Relaxed crystal structures

NaFeZr2F11 (C2/m), relaxed in PBE:
{"group": "C2/m", "cell": {"a": 9.225, "b": 6.861, "c": 7.899, "beta": 116.23}, "sites": [["Na", "2a", 0, 0, 0], ["Fe", "2c", 0, 0, 0.5], ["Zr", "4i", 0.4932, 0, 0.7638], ["F", "2d", 0, 0.5, 0.5], ["F", "4g", 0, 0.3309, 0], ["F", "4i", 0.2439, 0, 0.6486], ["F", "4i", 0.2703, 0, 0.1118], ["F", "8j", 0.0195, 0.2098, 0.3104]]}

NaGdF4 (I41/amd), relaxed in PBE:
{"group": "I4_1/amd", "origin": 2, "cell": {"a": 5.56, "c": 10.997}, "sites": [["Gd", "4a", 0, 0.75, 0.125], ["Na", "4b", 0, 0.25, 0.375], ["F", "16f", 0.232, 0, 0]]}

EuF2 (Fm-3m), relaxed in PBE:
{"group": "Fm-3m", "cell": {"a": 5.878}, "sites": [["Eu", "4a", 0, 0, 0], ["F", "8c", 0.25, 0.25, 0.25]]}

NaGd3F10 (R3m), relaxed in PBE:
{"group": "R3m", "cell": {"a": 7.824, "c": 10.732}, "sites": [["Na", "3a", 0, 0, 0.5], ["Gd", "9b", 0.8349, 0.1651, 0.2163], ["F", "3a", 0, 0, 0.8117], ["F", "9b", 0.8279, 0.1721, 0.9176], ["F", "9b", 0.1176, 0.8824, 0.0896], ["F", "9b", 0.1138, 0.8862, 0.3236]]}

NaGd2F7 (Immm), relaxed in PBE:
{"group": "Immm", "cell": {"a": 3.613, "b": 6.784, "c": 10.94}, "sites": [["Na", "2a", 0, 0, 0], ["Gd", "4i", 0, 0, 0.2944], ["F", "2c", 0.5, 0.5, 0], ["F", "4j", 0.5, 0, 0.1459], ["F", "8l", 0, 0.2873, 0.1578]]}

Na3FeF6 (P21/c), relaxed in PBE:
{"group": "P2_1/n", "cell": {"a": 5.582, "b": 5.823, "c": 8.106, "beta": 90.28}, "sites": [["Fe", "2a", 0, 0, 0], ["Na", "2d", 0, 0, 0.5], ["Na", "4e", 0.5175, 0.9428, 0.244], ["F", "4e", 0.1201, 0.0591, 0.2254], ["F", "4e", 0.714, 0.1786, 0.0534], ["F", "4e", 0.1686, 0.2787, 0.9256]]}

NaGd3F10 (R3), relaxed in PBE:
{"group": "R3", "cell": {"a": 6.527, "c": 15.054}, "sites": [["Gd", "3a", 0, 0, 0.148], ["Gd", "3a", 0, 0, 0.3876], ["Na", "3a", 0, 0, 0.6227], ["Gd", "3a", 0, 0, 0.8565], ["F", "3a", 0, 0, 0.0022], ["F", "9b", 0.2625, 0.0725, 0.2658], ["F", "9b", 0.2578, 0.2366, 0.496], ["F", "9b", 0.2356, 0.9667, 0.7503]]}
